Relaxed point defects in HfMo2O8 (C2/c)

Each is one defect in a periodic cell, named by the atoms that it adds and removes. Nearby atoms may have rearranged, and its site needn't be the most stable one. Unless it was free, the lattice is the bulk crystal's, which may come from another functional.

One interstitial Ru atom (Hf8Mo16O64Ru, charge +2), loosely relaxed in r2SCAN:
89
Lattice="4.0039 -7.8817 -6.2758 -4.0039 -7.8817 6.2758 -11.4527 0 -0.0511" pbc="T T T"
O -0.733 -7.681 -5.143
O 1.495 -6.189 -4.923
Mo -5.211 -6.137 -4.85
Hf 3.003 -7.652 -4.709
Mo -5.95 -9.856 -4.586
Mo -0.236 -6.138 -4.616
O -6.941 -6.189 -4.54
O -4.711 -7.68 -4.327
O 1.338 -8.713 -3.651
O -4.404 -4.907 -3.7
O -7.287 -8.874 -3.446
O -1.621 -5.155 -3.444
O -8.552 -12.366 -2.664
O -2.966 -10.998 -2.691
O -5.594 -10.322 -2.679
O -8.707 -6.929 -2.675
O 0.03 -6.591 -2.699
O -2.851 -8.276 -2.124
O -8.539 -4.213 -2.059
O -6.244 -13.48 -1.831
O -0.48 -9.496 -1.838
O -6.209 -5.544 -1.837
Mo -1.496 -13.576 -1.664
Mo -7.986 -13.646 -1.629
Hf -4.742 -11.971 -1.597
Mo -7.117 -9.521 -1.569
Hf -10.411 -8.072 -1.621
Mo -1.463 -5.766 -1.564
Hf -4.709 -4.09 -1.594
Mo -2.22 -9.72 -1.549
Mo -7.953 -5.696 -1.527
O -3.24 -13.424 -1.36
O -8.891 -9.526 -1.425
O -3.206 -5.601 -1.366
O -0.913 -12.091 -1.132
O -6.679 -8.095 -0.803
O -0.743 -14.807 -0.514
O -9.481 -14.471 -0.492
O -6.47 -10.955 -0.548
O -0.832 -7.146 -0.529
O -0.902 -4.494 -0.518
O -6.482 -3.11 -0.5
O -3.856 -2.442 -0.51
O -3.691 -10.622 -0.399
O -9.471 -6.596 -0.422
O -7.827 -13.039 0.251
O -2.157 -0.996 0.253
O -1.98 -9.266 0.388
O -7.675 -5.359 0.421
O -5.046 -12.792 0.506
O -10.696 -8.782 0.463
O -4.884 -4.824 0.48
O -10.787 -0.835 0.456
O -10.506 -11.551 0.914
O -4.641 -7.624 0.912
O -8.312 -2.481 1.249
O -8.208 -10.229 1.332
O -2.4 -6.128 1.435
O -10.943 -3.365 1.446
Mo -3.5 -1.974 1.395
Hf -6.727 -11.709 1.541
Mo -3.493 -10.108 1.506
Mo -9.212 -6.153 1.48
Hf -6.726 -3.823 1.541
Mo -9.961 -10.112 1.576
Hf -1 -7.884 1.566
Mo -4.245 -6.155 1.604
Ru -1.002 -4.616 1.571
O -2.513 -3.364 1.641
O -11.056 -6.131 1.653
O -5.246 -10.228 1.754
O -5.144 -2.475 1.84
O -2.945 -11.544 2.168
O -8.814 -7.623 2.168
O -2.755 -8.775 2.615
O -8.572 -4.823 2.602
O -11.47 -9.263 2.693
O -5.779 -5.359 2.661
O -9.764 -10.622 3.483
O -3.986 -6.595 3.507
O -6.983 -10.958 3.635
O -12.624 -7.141 3.612
O -6.785 -8.1 3.89
O -4.561 -9.522 4.502
Mo -11.231 -9.714 4.631
Mo -6.336 -9.524 4.654
Hf -3.043 -8.07 4.705
O -12.972 -9.495 4.914
O -10.606 -8.268 5.208

One interstitial Ru atom (Hf8Mo16O64Ru, charge +4, atomic moments summing to 1.9 μB), loosely relaxed in r2SCAN:
89
Lattice="4.0039 -7.8817 -6.2758 -4.0039 -7.8817 6.2758 -11.4527 0 -0.0511" pbc="T T T"
O -0.685 -7.769 -5.144
O 1.477 -6.196 -4.913
Hf -8.448 -7.628 -4.758
Mo -5.205 -6.18 -4.848
Mo -5.944 -9.826 -4.564
Mo -0.25 -6.189 -4.617
O -6.93 -6.193 -4.538
O -4.758 -7.755 -4.326
O 1.331 -8.751 -3.654
O -4.391 -4.964 -3.694
O -7.287 -8.87 -3.444
O -1.608 -5.165 -3.435
O -8.526 -12.35 -2.723
O -2.975 -11.023 -2.708
O -5.589 -10.317 -2.686
O -8.725 -6.935 -2.675
O -0.005 -6.646 -2.7
O -2.877 -8.315 -2.124
O -8.522 -4.209 -2.058
O -0.486 -9.495 -1.833
O -6.21 -5.568 -1.823
Mo -1.498 -13.579 -1.652
Mo -7.989 -13.644 -1.624
Hf -4.733 -11.989 -1.585
Mo -2.225 -9.743 -1.551
Mo -7.113 -9.529 -1.551
Hf -10.421 -8.094 -1.595
Mo -1.47 -5.77 -1.564
Hf -4.724 -4.109 -1.601
Mo -7.956 -5.7 -1.534
O -3.245 -13.448 -1.371
O -8.887 -9.521 -1.425
O -3.197 -5.653 -1.36
O -0.934 -12.086 -1.13
O -6.662 -8.113 -0.78
O -6.468 -10.983 -0.558
O -0.732 -14.809 -0.506
O -9.461 -14.512 -0.489
O -0.853 -7.133 -0.523
O -0.935 -4.478 -0.459
O -6.476 -3.138 -0.478
O -3.865 -2.436 -0.497
O -3.684 -10.666 -0.396
O -9.493 -6.577 -0.416
O -7.845 -13.041 0.245
O -2.158 -0.99 0.255
O -1.992 -9.279 0.384
O -7.683 -5.372 0.432
O -5.064 -12.855 0.505
O -10.703 -8.779 0.472
O -4.861 -4.825 0.498
O -10.783 -0.867 0.464
O -10.516 -11.56 0.906
O -4.592 -7.599 0.914
O -8.348 -2.489 1.247
O -8.212 -10.246 1.346
O -10.962 -3.392 1.438
Mo -3.511 -1.936 1.373
Hf -6.729 -11.718 1.544
Mo -3.492 -10.13 1.509
Mo -9.238 -6.127 1.464
O -2.342 -6.074 1.462
Hf -6.727 -3.847 1.543
Mo -9.966 -10.134 1.577
Hf -1.006 -7.936 1.57
O -11.132 -6.068 1.628
Mo -4.226 -6.137 1.624
Ru -1.006 -4.572 1.569
O -2.483 -3.388 1.642
O -5.245 -10.25 1.75
O -5.104 -2.489 1.851
O -2.934 -11.553 2.18
O -8.872 -7.588 2.177
O -2.752 -8.774 2.614
O -8.599 -4.821 2.588
O -11.461 -9.275 2.703
O -5.777 -5.373 2.655
O -9.776 -10.666 3.485
O -3.974 -6.581 3.508
O -12.611 -7.129 3.613
O -6.987 -10.988 3.652
O -6.803 -8.118 3.87
O -10.265 -5.648 4.439
O -4.568 -9.517 4.503
Mo -11.229 -9.738 4.64
Mo -6.342 -9.531 4.639
Hf -3.036 -8.088 4.688
O -12.968 -9.49 4.915
O -10.578 -8.31 5.213

One interstitial Ru atom (Hf8Mo16O64Ru, atomic moments summing to 1.9 μB), loosely relaxed in r2SCAN:
89
Lattice="4.0039 -7.8817 -6.2758 -4.0039 -7.8817 6.2758 -11.4527 0 -0.0511" pbc="T T T"
O -0.727 -7.699 -5.145
O 1.495 -6.195 -4.919
Mo -5.2 -6.147 -4.85
Hf 3.004 -7.654 -4.71
Mo -5.957 -9.858 -4.592
Mo -0.244 -6.143 -4.618
O -6.937 -6.196 -4.544
O -4.717 -7.7 -4.316
O -4.421 -4.913 -3.689
O 1.356 -8.71 -3.642
O -1.645 -5.181 -3.477
O -7.301 -8.873 -3.445
O -2.949 -10.968 -2.689
O -5.597 -10.312 -2.671
O -8.707 -6.918 -2.679
O 0.028 -6.593 -2.706
O -8.574 -12.374 -2.65
O -2.835 -8.247 -2.109
O -8.55 -4.203 -2.042
O -6.219 -13.431 -1.853
O -0.469 -9.496 -1.837
O -6.221 -5.537 -1.837
Mo -1.485 -13.574 -1.675
Mo -7.97 -13.675 -1.637
Hf -4.747 -11.976 -1.629
Mo -7.126 -9.525 -1.572
Hf -10.418 -8.052 -1.611
Mo -1.471 -5.784 -1.553
Hf -4.704 -4.094 -1.565
Mo -2.211 -9.7 -1.54
Mo -7.962 -5.693 -1.518
O -3.225 -13.416 -1.361
O -8.898 -9.522 -1.42
O -3.222 -5.538 -1.35
O -0.896 -12.082 -1.158
O -6.692 -8.085 -0.818
O -0.738 -14.797 -0.512
O -9.472 -14.486 -0.482
O -6.475 -10.942 -0.538
O -0.771 -7.158 -0.501
O -0.872 -4.489 -0.53
O -6.5 -3.081 -0.501
O -3.852 -2.435 -0.516
O -3.688 -10.611 -0.41
O -9.474 -6.598 -0.425
O -7.795 -13.072 0.283
O -2.142 -0.995 0.253
O -1.967 -9.273 0.396
O -7.663 -5.368 0.422
O -10.806 -0.837 0.448
O -5.028 -12.797 0.492
O -10.671 -8.79 0.473
O -4.915 -4.794 0.467
O -10.529 -11.552 0.925
O -4.652 -7.648 0.856
O -8.32 -2.499 1.241
O -8.214 -10.246 1.336
O -2.405 -6.131 1.422
Mo -3.496 -1.973 1.404
Hf -6.727 -11.727 1.54
Mo -3.492 -10.114 1.498
Mo -9.176 -6.183 1.494
Hf -6.73 -3.835 1.542
O -10.98 -3.363 1.489
Mo -9.966 -10.116 1.584
Hf -1.002 -7.836 1.568
Mo -4.28 -6.186 1.587
Ru -1.003 -4.635 1.573
O -2.471 -3.357 1.602
O -5.244 -10.243 1.749
O -11.057 -6.138 1.668
O -5.134 -2.504 1.848
O -2.934 -11.552 2.158
O -8.797 -7.643 2.221
O -2.782 -8.788 2.607
O -8.535 -4.785 2.614
O -11.483 -9.266 2.687
O -5.792 -5.373 2.658
O -9.77 -10.608 3.495
O -3.987 -6.605 3.505
O -6.982 -10.941 3.621
O -12.69 -7.161 3.585
O -6.767 -8.088 3.911
O -4.556 -9.522 4.493
Mo -11.246 -9.697 4.625
Mo -6.328 -9.53 4.66
Hf -3.036 -8.054 4.696
O -12.989 -9.507 4.911
O -10.641 -8.235 5.198

One interstitial Ru atom (Hf8Mo16O64Ru, charge -2, atomic moments summing to 1.8 μB), loosely relaxed in r2SCAN:
89
Lattice="4.0039 -7.8817 -6.2758 -4.0039 -7.8817 6.2758 -11.4527 0 -0.0511" pbc="T T T"
O -0.705 -7.725 -5.165
O 1.5 -6.201 -4.92
Mo -5.195 -6.15 -4.845
Hf 3.003 -7.66 -4.709
Mo -5.945 -9.843 -4.593
Mo -0.248 -6.154 -4.621
O -6.941 -6.202 -4.546
O -4.727 -7.712 -4.297
O -4.434 -4.909 -3.69
O 1.368 -8.706 -3.638
O -1.68 -5.235 -3.501
O -7.308 -8.881 -3.441
O -2.923 -10.96 -2.682
O -5.59 -10.292 -2.659
O -8.701 -6.912 -2.688
O 0.032 -6.584 -2.721
O -8.585 -12.36 -2.647
O -2.836 -8.254 -2.098
O -8.567 -4.189 -2.044
O -6.187 -13.387 -1.856
O -0.457 -9.497 -1.846
O -6.238 -5.529 -1.847
Mo -1.471 -13.562 -1.675
Hf -4.747 -11.986 -1.657
Mo -7.96 -13.69 -1.65
Mo -7.131 -9.539 -1.571
Hf -10.419 -8.032 -1.614
Mo -2.198 -9.705 -1.53
Mo -1.475 -5.786 -1.539
Mo -7.976 -5.682 -1.52
Hf -4.701 -4.098 -1.538
O -3.21 -13.421 -1.357
O -8.904 -9.52 -1.42
O -3.25 -5.499 -1.343
O -0.892 -12.062 -1.152
O -6.7 -8.097 -0.819
O -0.744 -14.79 -0.504
O -9.477 -14.475 -0.466
O -6.485 -10.946 -0.532
O -0.736 -7.187 -0.517
O -0.854 -4.463 -0.534
O -6.529 -3.059 -0.508
O -3.858 -2.411 -0.529
O -3.685 -10.608 -0.411
O -9.485 -6.585 -0.443
O -2.137 -1.001 0.248
O -7.757 -13.128 0.312
O -1.947 -9.291 0.402
O -7.658 -5.377 0.412
O -10.814 -0.831 0.446
O -5.011 -12.798 0.495
O -10.647 -8.792 0.475
O -4.956 -4.755 0.459
O -4.655 -7.679 0.805
O -10.532 -11.546 0.934
O -8.305 -2.48 1.247
O -8.21 -10.263 1.34
O -2.375 -6.156 1.399
Mo -3.516 -1.956 1.405
Hf -6.727 -11.755 1.542
Mo -3.489 -10.113 1.491
Mo -9.153 -6.222 1.507
Hf -6.73 -3.853 1.541
O -10.968 -3.354 1.498
Mo -9.964 -10.107 1.593
Hf -1.005 -7.785 1.564
Mo -4.309 -6.224 1.571
Ru -1.007 -4.615 1.578
O -2.495 -3.349 1.598
O -5.241 -10.264 1.75
O -11.088 -6.162 1.682
O -5.156 -2.482 1.84
O -2.919 -11.545 2.163
O -8.803 -7.678 2.271
O -2.808 -8.789 2.597
O -8.5 -4.751 2.617
O -11.495 -9.271 2.681
O -5.797 -5.377 2.667
O -9.765 -10.59 3.5
O -3.978 -6.589 3.522
O -6.969 -10.951 3.622
O -12.735 -7.191 3.596
O -6.752 -8.104 3.9
O -4.544 -9.517 4.497
Mo -11.257 -9.685 4.617
Mo -6.318 -9.54 4.66
Hf -3.036 -8.029 4.693
O -13.002 -9.509 4.915
O -10.659 -8.219 5.2

One interstitial Ru atom (Hf8Mo16O64Ru, charge -1, atomic moments summing to 2.8 μB), loosely relaxed in r2SCAN:
89
Lattice="4.0039 -7.8817 -6.2758 -4.0039 -7.8817 6.2758 -11.4527 0 -0.0511" pbc="T T T"
O -0.727 -7.702 -5.154
O 1.492 -6.194 -4.919
Mo -5.198 -6.142 -4.847
Hf 3.003 -7.661 -4.709
Mo -5.944 -9.854 -4.593
Mo -0.248 -6.146 -4.62
O -6.937 -6.198 -4.543
O -4.712 -7.694 -4.313
O -4.425 -4.91 -3.69
O 1.359 -8.709 -3.644
O -1.662 -5.202 -3.48
O -7.301 -8.88 -3.444
O -2.928 -10.962 -2.684
O -5.589 -10.295 -2.663
O -8.708 -6.919 -2.687
O 0.026 -6.586 -2.711
O -8.59 -12.351 -2.63
O -2.835 -8.247 -2.107
O -8.573 -4.199 -2.039
O -6.217 -13.411 -1.865
O -0.463 -9.496 -1.842
O -6.237 -5.532 -1.847
Mo -1.471 -13.57 -1.676
Hf -4.738 -11.981 -1.651
Mo -7.975 -13.666 -1.646
Mo -7.126 -9.531 -1.571
Hf -10.413 -8.045 -1.614
Mo -2.206 -9.699 -1.535
Mo -1.476 -5.787 -1.545
Mo -7.979 -5.689 -1.518
Hf -4.714 -4.098 -1.538
O -3.213 -13.416 -1.355
O -8.901 -9.527 -1.425
O -3.232 -5.535 -1.338
O -0.882 -12.076 -1.157
O -6.703 -8.09 -0.817
O -0.863 -4.474 -0.557
O -0.742 -14.797 -0.503
O -9.479 -14.463 -0.477
O -6.479 -10.948 -0.538
O -0.763 -7.174 -0.522
O -6.523 -3.073 -0.508
O -3.86 -2.414 -0.526
O -3.689 -10.605 -0.411
O -9.489 -6.594 -0.436
O -7.781 -13.088 0.289
O -2.144 -0.998 0.25
O -1.956 -9.279 0.399
O -7.664 -5.375 0.415
O -5.022 -12.797 0.496
O -10.66 -8.794 0.471
O -4.946 -4.76 0.457
O -10.807 -0.831 0.451
O -4.65 -7.682 0.811
O -10.525 -11.552 0.928
O -8.303 -2.479 1.248
O -8.213 -10.252 1.337
O -2.373 -6.17 1.405
Mo -3.508 -1.97 1.401
Hf -6.727 -11.733 1.542
Mo -3.49 -10.107 1.494
Mo -9.158 -6.215 1.508
Hf -6.726 -3.855 1.541
O -10.959 -3.365 1.489
Mo -9.968 -10.112 1.59
Hf -1.005 -7.801 1.569
Mo -4.302 -6.226 1.573
Ru -1.002 -4.63 1.566
O -2.493 -3.36 1.596
O -11.081 -6.171 1.681
O -5.245 -10.251 1.752
O -5.15 -2.479 1.842
O -2.932 -11.545 2.158
O -8.796 -7.67 2.26
O -2.791 -8.79 2.61
O -8.509 -4.756 2.62
O -11.491 -9.269 2.686
O -5.793 -5.379 2.665
O -9.768 -10.604 3.496
O -3.97 -6.597 3.521
O -6.973 -10.951 3.627
O -12.697 -7.173 3.61
O -6.752 -8.095 3.9
O -4.55 -9.525 4.504
Mo -11.246 -9.689 4.621
Mo -6.325 -9.533 4.658
Hf -3.039 -8.04 4.699
O -12.989 -9.497 4.922
O -10.626 -8.234 5.199

One interstitial Ru atom (Hf8Mo16O64Ru, charge +1, atomic moments summing to 0.9 μB), loosely relaxed in r2SCAN:
89
Lattice="4.0039 -7.8817 -6.2758 -4.0039 -7.8817 6.2758 -11.4527 0 -0.0511" pbc="T T T"
O -0.733 -7.689 -5.145
O 1.492 -6.193 -4.919
Mo -5.203 -6.139 -4.852
Hf 3.003 -7.645 -4.709
Mo -5.962 -9.859 -4.593
Mo -0.245 -6.14 -4.617
O -6.939 -6.193 -4.542
O -4.714 -7.689 -4.326
O -4.414 -4.91 -3.689
O 1.345 -8.715 -3.643
O -1.635 -5.166 -3.47
O -7.298 -8.874 -3.448
O -8.571 -12.376 -2.651
O -2.961 -10.98 -2.693
O -5.6 -10.321 -2.679
O -8.709 -6.922 -2.674
O 0.023 -6.6 -2.702
O -2.842 -8.259 -2.106
O -8.536 -4.206 -2.049
O -6.228 -13.44 -1.842
O -0.474 -9.5 -1.836
O -6.21 -5.542 -1.835
Mo -1.498 -13.573 -1.666
Mo -7.975 -13.666 -1.633
Hf -4.752 -11.97 -1.607
Mo -7.123 -9.521 -1.571
Hf -10.423 -8.061 -1.61
Mo -1.476 -5.787 -1.559
Hf -4.699 -4.09 -1.583
Mo -2.215 -9.71 -1.542
Mo -7.95 -5.694 -1.525
O -3.239 -13.421 -1.364
O -8.895 -9.518 -1.418
O -3.222 -5.56 -1.359
O -0.916 -12.082 -1.143
O -6.682 -8.085 -0.815
O -0.741 -14.8 -0.515
O -9.477 -14.48 -0.49
O -6.471 -10.94 -0.54
O -0.777 -7.152 -0.493
O -0.882 -4.499 -0.535
O -6.489 -3.096 -0.499
O -3.851 -2.441 -0.511
O -3.688 -10.62 -0.403
O -9.458 -6.603 -0.416
O -7.812 -13.05 0.277
O -2.147 -0.996 0.256
O -1.975 -9.275 0.394
O -7.668 -5.361 0.423
O -10.796 -0.836 0.449
O -5.036 -12.794 0.493
O -10.68 -8.791 0.473
O -4.905 -4.817 0.479
O -10.51 -11.562 0.914
O -4.642 -7.63 0.895
O -8.324 -2.497 1.244
O -8.209 -10.233 1.339
O -2.41 -6.119 1.425
Mo -3.49 -1.977 1.401
Hf -6.727 -11.721 1.541
Mo -3.494 -10.118 1.505
Mo -9.201 -6.157 1.485
Hf -6.727 -3.821 1.541
O -10.973 -3.365 1.461
Mo -9.962 -10.124 1.578
Hf -1.001 -7.869 1.566
Mo -4.254 -6.161 1.599
Ru -1.002 -4.633 1.568
O -2.483 -3.364 1.624
O -11.045 -6.119 1.663
O -5.245 -10.232 1.751
O -5.131 -2.493 1.845
O -2.942 -11.555 2.167
O -8.81 -7.626 2.186
O -2.772 -8.786 2.608
O -8.546 -4.815 2.603
O -11.475 -9.271 2.688
O -5.786 -5.363 2.659
O -9.769 -10.621 3.488
O -3.997 -6.602 3.502
O -6.984 -10.943 3.626
O -12.674 -7.149 3.578
O -6.779 -8.09 3.903
O -4.558 -9.516 4.495
Mo -11.237 -9.706 4.627
Mo -6.33 -9.525 4.657
Hf -3.031 -8.059 4.696
O -12.978 -9.498 4.913
O -10.614 -8.254 5.193

One interstitial Ru atom (Hf8Mo16O64Ru, charge +3, atomic moments summing to 1 μB), loosely relaxed in r2SCAN:
89
Lattice="4.0039 -7.8817 -6.2758 -4.0039 -7.8817 6.2758 -11.4527 0 -0.0511" pbc="T T T"
O -0.71 -7.713 -5.137
Mo -5.208 -6.151 -4.854
O 1.491 -6.186 -4.922
Hf 3.004 -7.627 -4.709
Mo -5.952 -9.835 -4.578
Mo -0.239 -6.153 -4.616
O -6.936 -6.186 -4.539
O -4.734 -7.711 -4.333
O 1.337 -8.725 -3.653
O -4.398 -4.931 -3.699
O -7.282 -8.865 -3.448
O -1.615 -5.155 -3.443
O -8.549 -12.357 -2.679
O -2.966 -11.002 -2.708
O -5.593 -10.317 -2.681
O -8.712 -6.928 -2.677
O 0.023 -6.605 -2.697
O -2.866 -8.288 -2.12
O -8.528 -4.207 -2.06
O -6.252 -13.488 -1.836
O -0.483 -9.491 -1.84
O -6.206 -5.549 -1.826
Mo -1.498 -13.573 -1.658
Mo -7.989 -13.642 -1.628
Hf -4.743 -11.977 -1.593
Mo -2.223 -9.725 -1.553
Mo -7.11 -9.517 -1.558
Hf -10.418 -8.077 -1.61
Mo -1.461 -5.761 -1.563
Hf -4.709 -4.095 -1.598
Mo -7.951 -5.694 -1.533
O -3.243 -13.429 -1.371
O -8.884 -9.513 -1.429
O -3.198 -5.606 -1.362
O -0.924 -12.085 -1.131
O -6.666 -8.091 -0.796
O -0.738 -14.806 -0.513
O -9.476 -14.485 -0.495
O -6.467 -10.957 -0.548
O -0.842 -7.138 -0.526
O -0.903 -4.48 -0.507
O -6.482 -3.116 -0.483
O -3.858 -2.437 -0.509
O -3.686 -10.64 -0.401
O -9.48 -6.584 -0.421
O -7.834 -13.035 0.249
O -2.161 -0.987 0.256
O -1.983 -9.277 0.385
O -7.684 -5.358 0.428
O -5.053 -12.815 0.504
O -10.699 -8.78 0.468
O -4.87 -4.819 0.493
O -10.786 -0.847 0.459
O -10.508 -11.559 0.909
O -4.6 -7.598 0.912
O -8.211 -10.23 1.339
O -8.34 -2.48 1.252
O -2.353 -6.09 1.448
O -10.955 -3.381 1.446
Mo -3.499 -1.952 1.386
Hf -6.727 -11.708 1.541
Mo -3.492 -10.121 1.506
Mo -9.235 -6.131 1.468
Hf -6.726 -3.836 1.541
Mo -9.963 -10.125 1.576
Hf -1.001 -7.919 1.566
O -11.104 -6.091 1.641
Mo -4.22 -6.135 1.616
Ru -1.002 -4.58 1.57
O -2.498 -3.378 1.638
O -5.244 -10.229 1.749
O -5.114 -2.475 1.839
O -2.946 -11.554 2.172
O -8.854 -7.595 2.171
O -2.753 -8.775 2.613
O -8.585 -4.816 2.591
O -11.467 -9.273 2.697
O -5.77 -5.359 2.655
O -9.769 -10.641 3.486
O -3.976 -6.583 3.507
O -6.986 -10.96 3.634
O -12.613 -7.135 3.609
O -6.794 -8.097 3.882
O -4.568 -9.511 4.504
Mo -11.229 -9.721 4.637
Mo -6.342 -9.521 4.644
Hf -3.036 -8.076 4.694
O -12.969 -9.49 4.915
O -10.592 -8.281 5.205
